Relaxed structures from a DFT study of As on Al's site in GaAl7N8 (Cm)

They can include metastable forms and reference structures, such as a clean host or a free molecule. Learned potentials proposed many of the starting structures, and made any amorphous part.

A periodic cell (Al55AsGa8N64), relaxed in r2SCAN:
128
Lattice="-10.0192 -6.2314 0.0014 10.0192 -6.2314 -0.0014 -0.0004 -6.2314 10.7936" pbc="T T T"
Ga -0.004 -12.462 0.015
Al 0.023 -9.352 0.004
N 3.061 -9.354 -0.001
N -6.889 -6.232 0.01
Al -4.973 -6.231 0.003
N 8.063 -6.232 -0.002
Al 0.023 -3.11 0.004
N 3.061 -3.109 -0.001
Al -2.532 -10.887 0.879
N 0.631 -10.879 0.949
Al 2.518 -10.912 0.893
Al -7.502 -7.782 0.894
N -4.352 -7.757 0.913
Al -2.459 -7.795 0.9
N 0.637 -7.824 0.924
Al 2.533 -7.786 0.909
N 5.603 -7.757 0.899
Al 7.487 -7.807 0.878
N -4.352 -4.705 0.913
Al -2.458 -4.668 0.9
Al 2.533 -4.677 0.909
N 5.603 -4.705 0.899
N 0.637 -4.638 0.924
N 0.63 -1.583 0.949
N -1.997 -10.802 2.638
N 8.022 -7.893 2.637
Al -4.944 -10.919 2.711
Al -0.113 -10.883 2.692
N 3.229 -10.901 2.688
N -6.791 -7.794 2.69
Al -4.905 -7.787 2.697
N -1.866 -7.785 2.702
Al 0.033 -7.797 2.703
N 3.148 -7.789 2.701
Al 5.075 -7.775 2.709
Al 9.906 -7.812 2.691
Al -4.904 -4.676 2.697
N -1.867 -4.678 2.702
Al 0.032 -4.666 2.704
N 3.148 -4.675 2.701
Al -2.261 -12.463 3.601
N -0.189 -12.463 3.613
As 2.475 -12.463 3.563
Al -7.473 -9.36 3.601
N 0.652 -9.372 3.551
N 5.61 -9.359 3.614
Al 7.499 -9.37 3.598
N -4.409 -9.335 3.615
Al -2.52 -9.324 3.598
Al 2.547 -9.335 3.599
N -4.315 -6.232 3.56
Al -2.424 -6.231 3.598
N 0.622 -6.231 3.596
Al 2.532 -6.232 3.594
N 5.715 -6.231 3.56
N 0.652 -3.091 3.551
Ga 0.012 -15.564 5.39
Ga -4.956 -12.462 5.377
Al -0.13 -12.463 5.436
N 3.159 -12.463 5.376
N -1.941 -9.353 5.398
Ga 0.012 -9.361 5.389
N 3.114 -9.358 5.397
Al 5.021 -9.356 5.402
N -6.905 -9.337 5.398
Al -4.998 -9.338 5.403
N 8.078 -9.341 5.397
Ga -4.907 -6.231 5.396
N -1.87 -6.231 5.407
Al 0.038 -6.231 5.4
N 3.083 -6.231 5.393
N -2.016 -12.463 5.524
Al -2.537 -14.033 6.333
N 0.626 -13.967 6.311
Al 2.512 -14.029 6.3
N 0.626 -10.958 6.31
Al -7.486 -10.906 6.303
N -4.42 -10.853 6.333
Al -2.537 -10.892 6.333
Al 2.512 -10.896 6.3
N 5.659 -10.869 6.324
Al 7.554 -10.903 6.307
N -4.36 -7.825 6.325
Al -2.465 -7.791 6.308
N 0.636 -7.764 6.319
Al 2.533 -7.788 6.302
N 5.599 -7.84 6.332
N 0.636 -4.698 6.319
Al -5.006 -14.023 8.106
N -1.888 -14.027 8.11
Al 0.009 -14.019 8.097
N 3.126 -14.019 8.085
Al -9.996 -10.906 8.102
N -6.903 -10.901 8.106
Al -5.006 -10.903 8.106
N -1.888 -10.899 8.109
Al 0.009 -10.906 8.096
N 3.126 -10.907 8.085
Al 5.031 -10.904 8.094
N 8.143 -10.91 8.1
Al -4.988 -7.79 8.096
N -1.877 -7.785 8.101
Al 0.023 -7.787 8.1
N 3.117 -7.794 8.104
Al -2.474 -15.58 8.995
N 0.609 -15.576 8.995
Al 2.507 -15.576 8.987
Al -7.487 -12.463 8.999
N -4.405 -12.463 8.995
Al -2.496 -12.463 8.988
N 0.636 -12.463 8.952
Al 2.528 -12.463 8.988
N 5.615 -12.463 8.984
Al 7.522 -12.463 8.987
Al 2.507 -9.35 8.987
N -4.374 -9.346 8.957
Al -2.474 -9.346 8.994
N 0.609 -9.349 8.995
N 5.645 -9.348 8.956
N 0.638 -6.231 8.969
Ga -5.004 -15.571 10.789
N -1.881 -15.579 10.781
N -1.929 -12.463 10.788
Ga 0.022 -12.462 10.792
N 3.108 -12.463 10.786
Al 5.011 -12.462 10.78
Ga -5.004 -9.354 10.789
N -1.881 -9.347 10.781

A periodic cell (Al55AsGa8N64, charge -2), relaxed in r2SCAN:
128
Lattice="-10.0192 -6.2314 0.0014 10.0192 -6.2314 -0.0014 -0.0004 -6.2314 10.7936" pbc="T T T"
Ga -0.001 -12.465 0.032
Al 0.03 -9.36 0.011
Ga 4.98 -9.362 0.008
Ga -5.011 -9.333 0.008
N -6.888 -6.221 0.002
Al -4.978 -6.222 0.011
Ga 0.037 -6.234 0.004
N 8.055 -6.235 0.002
Al 0.03 -3.108 0.015
Al -2.526 -10.888 0.896
N 0.627 -10.88 0.936
Al 2.539 -10.872 0.915
Al -7.481 -7.769 0.906
N -4.328 -7.752 0.899
Al -2.449 -7.793 0.9
N 0.638 -7.828 0.93
Al 2.545 -7.789 0.918
N 5.599 -7.759 0.907
Al 7.483 -7.81 0.89
N -4.323 -4.706 0.887
Al -2.46 -4.67 0.897
Al 2.538 -4.662 0.932
N 5.604 -4.702 0.912
N 0.636 -4.641 0.929
N 0.635 -1.586 0.962
N 3.304 -10.554 2.489
N -1.958 -10.805 2.643
N -6.734 -7.942 2.593
N 8.04 -7.885 2.643
Al -4.972 -10.903 2.727
Al -0.045 -10.89 2.701
Al 5.04 -10.86 2.671
Al -4.915 -7.784 2.686
N -1.866 -7.779 2.705
Al 0.035 -7.8 2.712
Al 5.049 -7.778 2.72
Al 9.925 -7.832 2.718
N 3.135 -7.703 2.714
N -1.878 -4.686 2.696
Al 0.011 -4.695 2.703
N 3.127 -4.654 2.726
N -4.342 -6.211 3.547
Al -2.261 -12.457 3.599
N -0.161 -12.461 3.625
N 0.649 -9.356 3.562
Al 7.506 -9.369 3.6
Al -7.515 -9.287 3.638
N -4.38 -9.332 3.623
Al -2.503 -9.329 3.599
Al 2.571 -9.327 3.556
N 5.645 -9.334 3.635
Al -2.459 -6.226 3.593
N 0.61 -6.238 3.609
Al 2.522 -6.196 3.604
N 5.721 -6.221 3.56
N 0.592 -3.156 3.557
As 2.275 -12.896 3.806
Ga 0.005 -15.574 5.398
Ga -4.958 -12.461 5.376
N -6.88 -9.388 5.429
N -1.931 -9.355 5.405
Ga 0.024 -9.367 5.389
Al 5.02 -9.355 5.397
Al -4.993 -9.343 5.405
N 3.114 -9.343 5.396
N 8.076 -9.346 5.407
Ga -4.93 -6.217 5.388
N -1.878 -6.231 5.405
Al 0.029 -6.235 5.404
N 3.081 -6.236 5.404
N -2.008 -12.466 5.524
Al -0.117 -12.485 5.453
N 3.2 -12.454 5.542
Al 2.478 -14.033 6.23
Al -2.536 -14.036 6.337
N 0.627 -10.963 6.319
Al -7.485 -10.919 6.312
N -4.405 -10.859 6.342
Al -2.528 -10.895 6.336
Al 2.527 -10.894 6.29
N 5.667 -10.858 6.336
Al 7.545 -10.904 6.31
N -4.351 -7.825 6.322
Al -2.471 -7.792 6.307
N 0.632 -7.765 6.327
Al 2.534 -7.793 6.299
N 5.601 -7.836 6.339
N 0.631 -4.712 6.331
N 0.578 -13.993 6.358
Al -5.008 -14.022 8.109
N -1.906 -14.028 8.124
Al -0.009 -14.028 8.121
N 3.104 -14.029 8.063
Al -10.005 -10.914 8.109
N -6.907 -10.911 8.107
Al -5.01 -10.898 8.11
N -1.885 -10.899 8.118
Al 0.014 -10.909 8.101
N 3.118 -10.893 8.098
Al 5.018 -10.903 8.095
N 8.134 -10.916 8.107
Al -5.017 -7.794 8.081
N -1.879 -7.785 8.104
Al 0.02 -7.789 8.105
N 3.113 -7.79 8.106
Al -2.483 -15.585 9.005
N 0.591 -15.587 8.997
Al 2.494 -15.565 8.956
Al -7.489 -12.461 9.011
N -4.407 -12.461 8.994
Al -2.503 -12.462 8.997
N 0.634 -12.467 8.957
Al 2.532 -12.473 8.974
N 5.602 -12.467 8.988
Al 7.508 -12.468 8.993
N 5.64 -9.351 8.962
N -4.378 -9.34 8.956
Al -2.484 -9.344 9.001
N 0.606 -9.349 8.999
Al 2.507 -9.349 8.99
N 0.631 -6.238 8.977
N 3.039 -15.547 10.72
N -1.879 -15.582 10.785
N -1.911 -12.464 10.786
N 3.101 -12.45 10.785
Al 5 -12.462 10.791
N -1.874 -9.343 10.784
N 3.057 -9.339 10.779

A periodic cell (Al55AsGa8N64, charge -1, atomic moments summing to 0.6 μB), relaxed in r2SCAN:
128
Lattice="-10.0192 -6.2314 0.0014 10.0192 -6.2314 -0.0014 -0.0004 -6.2314 10.7936" pbc="T T T"
Ga 0.004 -12.461 0.02
Al 0.025 -9.351 0.004
N -6.888 -6.228 0.003
Al -4.977 -6.226 0.006
Ga 0.031 -6.23 -0.001
Ga -5.016 -3.127 0
Al 0.028 -3.11 0.01
Al -2.524 -10.887 0.88
N 0.624 -10.875 0.932
Al 2.528 -10.893 0.914
Al -7.484 -7.78 0.898
N -4.338 -7.756 0.9
Al -2.452 -7.791 0.897
N 0.639 -7.823 0.924
Al 2.54 -7.788 0.914
N 5.607 -7.757 0.902
Al 7.49 -7.806 0.881
N -4.341 -4.705 0.904
Al -2.462 -4.668 0.9
Al 2.541 -4.674 0.918
N 5.609 -4.704 0.902
N 0.643 -4.639 0.925
N 0.639 -1.583 0.953
N -1.979 -10.8 2.635
N 3.233 -10.725 2.587
N -6.749 -7.907 2.636
N 8.037 -7.881 2.642
Al -4.953 -10.914 2.713
Al -0.08 -10.868 2.685
Al -4.899 -7.79 2.688
N -1.868 -7.778 2.7
Al 0.031 -7.793 2.704
Al 5.061 -7.776 2.712
Al 9.922 -7.817 2.701
N 3.143 -7.75 2.706
Al -4.976 -4.657 2.687
N -1.869 -4.678 2.697
Al 0.024 -4.679 2.7
N 3.145 -4.681 2.711
N 0.63 -3.121 3.55
Al -2.265 -12.452 3.594
N -0.151 -12.444 3.604
Al -7.486 -9.357 3.61
N 0.644 -9.352 3.555
Al 7.5 -9.37 3.594
N -4.391 -9.34 3.618
Al -2.508 -9.322 3.597
Al 2.555 -9.342 3.57
N 5.623 -9.348 3.617
N -4.332 -6.222 3.551
Al -2.444 -6.225 3.592
N 0.617 -6.232 3.598
Al 2.526 -6.224 3.597
N 5.722 -6.228 3.556
As 2.361 -12.786 3.745
Ga -4.956 -12.463 5.373
Al -0.114 -12.47 5.436
N -6.89 -9.361 5.409
N -1.933 -9.354 5.399
Ga 0.021 -9.363 5.385
N 3.117 -9.352 5.394
Al 5.023 -9.356 5.395
Ga -10.007 -9.338 5.391
Al -4.988 -9.341 5.404
N 8.08 -9.343 5.396
Ga -4.905 -6.226 5.394
N -1.871 -6.231 5.402
Al 0.037 -6.234 5.397
N 3.087 -6.235 5.395
N -2.002 -12.464 5.514
N 3.195 -12.477 5.495
Al -2.531 -14.035 6.329
N 0.608 -13.979 6.331
Al 2.502 -14.044 6.295
N 0.635 -10.961 6.311
Al -7.485 -10.915 6.304
N -4.407 -10.86 6.335
Al -2.526 -10.893 6.33
Al 2.529 -10.898 6.296
N 5.669 -10.862 6.33
Al 7.555 -10.903 6.305
N -4.348 -7.827 6.326
Al -2.462 -7.792 6.306
N 0.637 -7.765 6.319
Al 2.535 -7.793 6.296
N 5.606 -7.837 6.331
N 0.635 -4.705 6.32
Al -5.003 -14.022 8.105
N -1.893 -14.025 8.111
Al 0.004 -14.022 8.107
N 3.122 -14.031 8.089
Al -9.995 -10.91 8.101
N -6.9 -10.906 8.102
Al -5.003 -10.903 8.106
N -1.881 -10.901 8.109
Al 0.018 -10.908 8.096
N 3.126 -10.901 8.093
Al 5.028 -10.904 8.093
N 8.143 -10.91 8.101
Al -4.996 -7.794 8.091
N -1.873 -7.786 8.102
Al 0.027 -7.788 8.098
N 3.119 -7.794 8.101
Al -2.477 -15.58 8.995
N 0.601 -15.58 8.994
Al 2.503 -15.577 8.979
Al -7.484 -12.463 9.002
N -4.4 -12.462 8.994
Al -2.494 -12.461 8.991
N 0.643 -12.464 8.952
Al 2.539 -12.468 8.987
N 5.616 -12.465 8.982
Al 7.522 -12.465 8.987
N -4.37 -9.346 8.956
Al -2.473 -9.347 8.995
N 0.61 -9.349 8.996
Al 2.51 -9.35 8.986
N 5.645 -9.349 8.956
N 0.638 -6.235 8.969
Ga -5.006 -15.57 10.791
N -1.881 -15.577 10.778
N 3.054 -15.568 10.76
N -1.92 -12.461 10.785
N 3.112 -12.459 10.789
Al 5.013 -12.463 10.78
N 8.066 -12.465 10.789
N -1.876 -9.344 10.782
N 3.061 -9.344 10.783

A periodic cell (Al55AsGa8N64, charge +1, atomic moments summing to 0.7 μB), relaxed in r2SCAN:
128
Lattice="-10.0192 -6.2314 0.0014 10.0192 -6.2314 -0.0014 -0.0004 -6.2314 10.7936" pbc="T T T"
N -1.899 -9.351 0.003
Al 0.004 -9.345 0
N -6.906 -6.232 0.013
Al 5.013 -6.231 0
N 8.063 -6.232 -0.001
N -1.899 -3.112 0.003
Al 0.004 -3.117 0
Al -2.506 -10.903 0.903
N 0.622 -10.875 0.931
Al 2.507 -10.889 0.861
Al -7.513 -7.805 0.862
N -4.385 -7.76 0.914
Al -2.491 -7.794 0.9
N 0.614 -7.822 0.925
Al 2.508 -7.78 0.903
N 5.623 -7.755 0.923
Al 7.513 -7.792 0.902
N -4.385 -4.702 0.914
Al -2.491 -4.669 0.899
Al 2.508 -4.683 0.903
N 5.623 -4.706 0.923
N 0.614 -4.64 0.926
N 0.622 -1.587 0.93
N -1.9 -10.903 2.702
Al -0.022 -10.87 2.687
N 3.158 -10.8 2.656
N -6.862 -7.895 2.658
Al -4.949 -7.813 2.69
N -1.903 -7.795 2.702
Al -0.002 -7.787 2.7
N 3.113 -7.767 2.698
Al 5.014 -7.781 2.7
N 8.119 -7.792 2.701
Al -4.948 -4.651 2.69
N -1.903 -4.669 2.702
Al -0.002 -4.676 2.7
N 3.113 -4.696 2.698
Al 5.014 -4.682 2.699
Al -0.022 -1.593 2.687
Al -2.494 -12.463 3.601
N 0.538 -12.463 3.615
As 2.51 -12.463 3.573
Al -7.507 -9.409 3.612
N -4.407 -9.359 3.603
Al -2.508 -9.351 3.601
N 0.626 -9.347 3.566
Al 2.513 -9.287 3.61
N 5.612 -9.336 3.602
Al 7.511 -9.344 3.6
N -4.398 -6.232 3.554
Al -2.483 -6.232 3.597
N 0.585 -6.231 3.6
Al 2.49 -6.231 3.598
N 5.636 -6.231 3.563
N 0.626 -3.116 3.566
N -1.914 -12.463 5.406
Al -0.03 -12.463 5.447
N 3.065 -12.463 5.428
Al -5.001 -9.352 5.4
Ga 10.009 -9.351 5.404
N -6.913 -9.35 5.4
N -1.956 -9.35 5.4
Ga -0.01 -9.342 5.405
N 3.106 -9.345 5.398
Al 5.018 -9.341 5.399
N 8.063 -9.345 5.398
Ga -4.959 -6.231 5.405
N -1.91 -6.231 5.399
Al 0.001 -6.231 5.402
N 3.05 -6.231 5.396
Ga 5.005 -6.231 5.397
Al 2.497 -14.059 6.327
Al -2.51 -14.021 6.312
N 0.616 -13.987 6.323
Al -7.514 -10.91 6.311
N -4.4 -10.872 6.323
Al -2.51 -10.905 6.312
N 0.616 -10.938 6.322
Al 2.497 -10.867 6.327
N 5.623 -10.87 6.318
Al 7.522 -10.906 6.308
N -4.396 -7.823 6.319
Al -2.497 -7.789 6.309
N 0.613 -7.757 6.323
Al 2.506 -7.785 6.31
N 5.619 -7.821 6.321
N 0.612 -4.705 6.323
Al -5.006 -14.022 8.101
N -1.899 -14.018 8.101
Al -0.003 -14.02 8.107
N 3.114 -14.024 8.095
Al -10.018 -10.908 8.104
N -6.908 -10.902 8.101
Al -5.007 -10.903 8.101
N -1.898 -10.908 8.101
Al -0.003 -10.906 8.107
N 3.114 -10.902 8.095
Al 5.016 -10.904 8.101
N 8.122 -10.91 8.098
Al -5.003 -7.79 8.102
N -1.897 -7.785 8.099
Al 0.002 -7.786 8.103
N 3.112 -7.792 8.1
Al -2.487 -15.581 8.995
N 0.592 -15.578 8.996
Al 2.495 -15.578 8.984
Al -7.496 -12.463 8.995
N -4.418 -12.463 8.994
Al -2.514 -12.463 8.991
N 0.628 -12.463 8.956
Al 2.522 -12.463 8.994
N 5.601 -12.463 8.993
Al 7.506 -12.463 8.99
N -4.383 -9.346 8.955
Al -2.487 -9.345 8.995
N 0.592 -9.347 8.996
Al 2.495 -9.347 8.984
N 5.636 -9.348 8.954
N 0.628 -6.231 8.964
N 3.055 -15.567 10.779
Ga 5.011 -15.572 10.786
Al -4.992 -12.462 10.793
N -1.952 -12.463 10.79
Ga -0.001 -12.462 10.791
N 3.106 -12.463 10.791
Ga 10.01 -12.462 10.791
N 3.055 -9.359 10.779
Ga 5.011 -9.353 10.786

A periodic cell (Al27AsGa4N32), relaxed in r2SCAN:
64
Lattice="-5.0094 -6.2314 -5.3961 5.0094 -6.2314 5.3961 -5.0098 -6.2314 5.3975" pbc="T T T"
Al -5.041 -7.8 -2.705
N -4.351 -9.331 -1.854
As -2.51 -6.223 -1.892
Al -2.451 -9.379 -1.816
Al -7.496 -9.349 -1.817
N -4.737 -6.221 -1.767
Al -2.449 -3.06 -1.813
Ga -9.979 -12.452 0.001
N -6.881 -12.45 0.005
N -6.936 -9.316 -0.031
Ga -4.987 -9.326 -0.017
N -1.869 -9.335 -0.016
N -1.897 -6.218 0.016
N -1.869 -3.104 -0.012
Al -7.469 -10.869 0.878
N -4.352 -10.919 0.882
Al -2.475 -10.89 0.873
N 0.651 -10.865 0.934
Al -2.479 -7.796 0.901
N 0.63 -7.817 0.913
N -4.371 -7.744 0.92
Al -2.48 -4.643 0.904
N 0.629 -4.624 0.913
N 0.651 -1.576 0.933
N -6.754 -14.195 2.608
N -6.754 -10.711 2.613
Al -4.9 -14.041 2.675
N -1.919 -14.042 2.667
Al -4.898 -10.862 2.677
N -1.92 -10.861 2.666
Al -0.033 -10.872 2.691
Al -4.983 -7.771 2.702
N -1.866 -7.776 2.689
Al 0.03 -7.779 2.691
N -1.866 -4.663 2.691
Al 0.03 -4.662 2.692
N -4.339 -12.453 3.531
N 0.66 -9.342 3.543
N -4.368 -15.595 3.603
Al -2.412 -12.451 3.587
N -4.367 -9.308 3.603
Al -2.485 -9.322 3.579
N -4.348 -6.22 3.558
Al -2.457 -6.22 3.589
N 0.618 -6.221 3.584
Al 2.523 -6.22 3.585
Al -4.971 -15.574 5.391
Ga -4.937 -12.452 5.37
N -1.941 -12.452 5.428
Al -0.048 -12.453 5.441
N -1.926 -9.357 5.365
Al -4.971 -9.329 5.391
Ga 0.022 -9.343 5.38
Al 0.038 -6.219 5.386
N 3.097 -6.219 5.381
Al -2.491 -14.011 6.305
Al -2.492 -10.892 6.303
N 0.637 -10.929 6.314
Al -2.46 -7.803 6.272
N 0.658 -7.75 6.276
Al 2.536 -7.778 6.271
N -1.871 -13.978 8.091
N -1.871 -10.925 8.089
Al 0.027 -10.901 8.097

A periodic cell (Al55AsGa8N64, charge -2), relaxed in r2SCAN:
128
Lattice="-10.0192 -6.2314 0.0014 10.0192 -6.2314 -0.0014 -0.0004 -6.2314 10.7936" pbc="T T T"
N 3.026 -9.389 0.012
Ga -5.046 -9.319 0.007
N 3.091 -6.232 0.011
Ga 9.984 -6.231 0
Ga -5.046 -3.144 0.007
N 3.025 -3.074 0.014
Al 2.466 -10.989 0.935
Al -2.548 -10.881 0.874
N 0.561 -10.853 0.893
Al -2.472 -7.789 0.901
N 0.625 -7.824 0.919
Al 2.529 -7.809 0.913
N 5.586 -7.765 0.9
Al 7.472 -7.814 0.873
Al -7.553 -7.705 0.938
N -4.348 -7.748 0.916
N -4.347 -4.715 0.915
Al -2.471 -4.675 0.9
Al 2.528 -4.654 0.914
N 5.586 -4.698 0.899
N 0.625 -4.638 0.92
N 0.56 -1.609 0.894
N -1.994 -10.808 2.634
N 3.268 -10.758 2.614
N -6.754 -7.934 2.618
N 8.025 -7.887 2.632
Al -4.956 -10.916 2.715
Al -0.106 -10.887 2.659
Al -4.928 -7.792 2.709
N -1.87 -7.782 2.704
Al 0.03 -7.799 2.701
N 3.139 -7.777 2.711
Al 5.063 -7.78 2.714
Al 9.913 -7.809 2.657
Al -4.926 -4.671 2.709
N -1.87 -4.682 2.704
Al 0.03 -4.665 2.701
N 3.139 -4.686 2.711
As 2.3 -12.46 3.103
N 0.649 -9.375 3.54
N 0.649 -3.089 3.54
Al -2.26 -12.463 3.598
N -0.157 -12.464 3.599
Al 2.56 -9.351 3.605
Al 7.503 -9.367 3.598
Al -7.46 -9.344 3.607
N -4.393 -9.347 3.622
Al -2.516 -9.328 3.599
N 5.627 -9.348 3.622
N -4.339 -6.232 3.58
Al -2.456 -6.232 3.609
N 0.618 -6.232 3.595
Al 2.529 -6.232 3.595
N 5.717 -6.232 3.558
Ga -4.961 -12.463 5.376
Al -0.059 -12.463 5.42
Ga 5.022 -12.463 5.435
N -1.929 -9.356 5.394
Ga 0.023 -9.369 5.383
N 3.114 -9.354 5.412
Al 5.02 -9.363 5.407
Ga -9.997 -9.326 5.384
N -6.905 -9.342 5.413
Al -4.999 -9.332 5.408
N 8.09 -9.34 5.393
N -1.867 -6.232 5.408
Al 0.033 -6.232 5.397
N 3.078 -6.232 5.396
N -1.982 -12.463 5.511
N 3.233 -12.464 5.805
Al -2.524 -14.028 6.324
N 0.624 -13.981 6.319
Al 2.533 -14.007 6.344
Al -7.489 -10.9 6.3
N -4.411 -10.861 6.332
Al -2.524 -10.898 6.324
N 0.624 -10.946 6.318
Al 2.533 -10.921 6.343
Al 7.546 -10.9 6.303
N 5.682 -10.845 6.336
N -4.336 -7.85 6.337
Al -2.473 -7.796 6.304
N 0.631 -7.762 6.313
Al 2.531 -7.796 6.299
N 5.608 -7.834 6.33
N 0.631 -4.701 6.313
N -1.891 -14.028 8.108
Al 0.01 -14.021 8.089
Al -10.009 -10.908 8.095
N -6.909 -10.908 8.095
Al -5.011 -10.902 8.103
N -1.891 -10.899 8.108
Al 0.01 -10.905 8.089
Al 4.995 -10.901 8.087
N 8.133 -10.911 8.101
Al -5.024 -7.795 8.088
N -1.886 -7.785 8.102
Al 0.01 -7.787 8.093
N 3.11 -7.788 8.094
Al 5.008 -7.793 8.102
N 3.105 -14.074 8.169
N 3.104 -10.853 8.169
N 0.63 -12.463 8.948
Al -2.497 -15.579 8.99
N 0.587 -15.582 8.984
Al 2.49 -15.604 9.017
Al -7.493 -12.463 8.982
N -4.396 -12.463 8.985
Al -2.497 -12.463 8.984
Al 2.535 -12.463 8.987
N 5.59 -12.463 8.983
Al 7.493 -12.463 8.977
N -4.389 -9.35 8.965
Al -2.497 -9.348 8.99
N 0.587 -9.344 8.984
Al 2.49 -9.322 9.018
N 5.63 -9.346 8.964
N 0.626 -6.232 8.955
N -6.871 -12.463 10.739
N -1.907 -15.568 10.774
Al -0.006 -15.568 10.776
Al -4.982 -12.463 10.789
N -1.927 -12.464 10.784
Ga 0.025 -12.463 10.788
Al 4.99 -12.463 10.783
N 8.025 -12.463 10.781
N -1.907 -9.359 10.774
Al -0.006 -9.357 10.776

A periodic cell (Al27AsGa4N32, charge -2), relaxed in r2SCAN:
64
Lattice="-5.0094 -6.2314 -5.3961 5.0094 -6.2314 5.3961 -5.0098 -6.2314 5.3975" pbc="T T T"
Ga -5 -6.223 -5.372
Al -5.014 -7.773 -2.674
As -2.063 -6.356 -1.858
Al -2.486 -9.407 -1.814
N -4.372 -9.334 -1.817
Al -2.478 -3.106 -1.781
N -6.91 -12.465 0.028
Al -5.002 -12.46 0.019
N -1.941 -12.457 0.016
N -6.952 -9.313 0.005
Ga -5.01 -9.325 0.017
N -1.897 -9.316 -0.009
Al 0.013 -9.334 0.02
N -1.894 -3.117 0.017
Al 0.01 -3.111 0.021
N -1.849 -6.199 0.288
Al -7.499 -10.879 0.907
N -4.385 -10.928 0.903
Al -2.506 -10.879 0.884
N 0.631 -10.866 0.941
N 0.625 -1.58 0.932
Al -2.488 -7.779 0.955
N 0.618 -7.834 0.958
N -4.381 -7.747 0.955
Al -2.495 -4.641 0.975
N 0.626 -4.606 0.961
N -6.752 -14.459 2.44
N -1.917 -10.79 2.617
N -6.786 -10.696 2.599
N -1.903 -14.106 2.658
Al -4.971 -13.957 2.747
Al -4.914 -10.936 2.732
Al -0.032 -10.871 2.712
Al -5.01 -7.78 2.731
Al -0.003 -7.789 2.723
Al -0.002 -4.656 2.722
N -1.894 -7.786 2.753
N -1.891 -4.647 2.772
N -4.394 -15.572 3.643
Al -2.515 -15.555 3.618
N -4.094 -12.432 3.582
Al -2.149 -12.441 3.622
N -0.072 -12.428 3.643
N -4.407 -9.323 3.625
Al -2.523 -9.349 3.576
N 0.643 -9.339 3.58
Al 2.494 -6.256 3.622
N -4.374 -6.218 3.581
Al -2.482 -6.219 3.617
N 0.588 -6.226 3.611
N -1.951 -9.408 5.328
Ga -4.925 -12.452 5.363
Ga -0.011 -9.333 5.423
Al -0.038 -12.442 5.461
N -1.933 -12.465 5.553
Al -2.5 -7.853 6.247
Al -2.501 -10.899 6.35
Al 2.51 -7.791 6.313
N 0.64 -7.736 6.311
Al -2.509 -14.018 6.354
N 0.622 -10.911 6.361
N -1.892 -14.011 8.144
N -1.896 -10.982 8.147
Al -0.008 -10.877 8.134

A periodic cell (Al55AsGa8N64, charge -1, atomic moments summing to 0.6 μB), relaxed in r2SCAN:
128
Lattice="-10.0192 -6.2314 0.0014 10.0192 -6.2314 -0.0014 -0.0004 -6.2314 10.7936" pbc="T T T"
Ga -5.018 -9.333 0.001
Ga 0.027 -6.231 0
N 3.107 -6.231 0.005
Ga 10.008 -6.231 0.006
Ga -5.018 -3.13 0.001
Al -2.533 -10.888 0.88
N 0.6 -10.865 0.924
Al 2.497 -10.931 0.893
Al -7.523 -7.763 0.894
N -4.344 -7.754 0.91
Al -2.46 -7.792 0.901
N 0.635 -7.824 0.924
Al 2.534 -7.794 0.913
N 5.601 -7.76 0.903
Al 7.485 -7.807 0.879
N -4.344 -4.709 0.91
Al -2.46 -4.671 0.901
Al 2.533 -4.669 0.913
N 5.601 -4.703 0.902
N 0.634 -4.638 0.925
N 0.599 -1.597 0.924
N -1.989 -10.812 2.642
N 3.26 -10.809 2.625
N -6.76 -7.885 2.626
N 8.03 -7.883 2.641
Al -4.951 -10.919 2.713
Al -0.103 -10.885 2.682
Al -4.906 -7.794 2.701
N -1.866 -7.785 2.704
Al 0.033 -7.798 2.705
N 3.146 -7.779 2.707
Al 5.068 -7.776 2.712
Al 9.916 -7.81 2.681
Al -4.905 -4.67 2.701
N -1.867 -4.679 2.704
Al 0.032 -4.665 2.705
N 3.146 -4.684 2.707
As 2.374 -12.463 3.219
N 0.655 -9.374 3.548
N 0.654 -3.089 3.548
Al -2.264 -12.463 3.61
N -0.148 -12.463 3.624
Al -7.462 -9.355 3.601
Al 7.505 -9.368 3.6
N -4.397 -9.346 3.619
Al -2.514 -9.326 3.601
Al 2.558 -9.34 3.6
N 5.622 -9.349 3.619
N -4.33 -6.232 3.569
Al -2.442 -6.232 3.606
N 0.62 -6.231 3.595
Al 2.529 -6.232 3.595
N 5.719 -6.232 3.56
Ga 0.015 -15.561 5.388
Ga -4.958 -12.463 5.378
Al -0.093 -12.463 5.445
N -1.937 -9.352 5.398
Ga 0.016 -9.364 5.388
N 3.115 -9.355 5.402
Al 5.021 -9.362 5.407
N -6.904 -9.34 5.403
Al -4.998 -9.332 5.407
N 8.082 -9.343 5.397
Ga -4.991 -6.231 5.409
N -1.867 -6.232 5.407
Al 0.037 -6.231 5.398
N 3.084 -6.232 5.392
N -1.998 -12.463 5.523
N 3.157 -12.463 5.587
Al -2.528 -14.033 6.332
N 0.619 -13.979 6.323
Al 2.518 -14.011 6.316
Al -7.486 -10.903 6.298
N -4.413 -10.856 6.332
Al -2.528 -10.893 6.332
N 0.618 -10.946 6.323
Al 2.518 -10.915 6.315
N 5.665 -10.865 6.33
Al 7.545 -10.906 6.304
N -4.354 -7.829 6.33
Al -2.474 -7.789 6.305
N 0.635 -7.763 6.315
Al 2.533 -7.792 6.297
N 5.606 -7.838 6.331
N 0.635 -4.699 6.314
Al -5.006 -14.024 8.104
N -1.891 -14.027 8.113
Al 0.007 -14.019 8.098
N 3.116 -14.043 8.123
Al -10.001 -10.907 8.095
N -6.903 -10.902 8.098
Al -5.006 -10.902 8.104
N -1.891 -10.9 8.112
Al 0.008 -10.906 8.098
N 3.116 -10.883 8.123
Al 5.014 -10.902 8.092
N 8.138 -10.909 8.1
Al -5.005 -7.792 8.093
N -1.881 -7.786 8.102
Al 0.018 -7.787 8.094
N 3.116 -7.792 8.097
Al -2.485 -15.579 8.994
N 0.596 -15.579 8.992
Al 2.498 -15.585 8.994
Al -7.488 -12.463 8.986
N -4.4 -12.463 8.99
Al -2.495 -12.463 8.991
N 0.638 -12.463 8.954
Al 2.536 -12.463 8.991
N 5.609 -12.463 8.984
Al 7.512 -12.463 8.983
N -4.38 -9.347 8.961
Al -2.485 -9.347 8.994
N 0.596 -9.347 8.993
Al 2.498 -9.341 8.994
N 5.639 -9.348 8.96
N 0.634 -6.231 8.96
N -1.893 -15.576 10.78
Al 0.009 -15.574 10.791
N 3.048 -15.592 10.789
N -6.882 -12.463 10.772
Al -4.975 -12.463 10.793
N -1.924 -12.463 10.788
Al 5.007 -12.463 10.781
N 8.053 -12.463 10.788
Al 0.009 -9.351 10.791
N -1.893 -9.35 10.78
N 3.048 -9.334 10.789
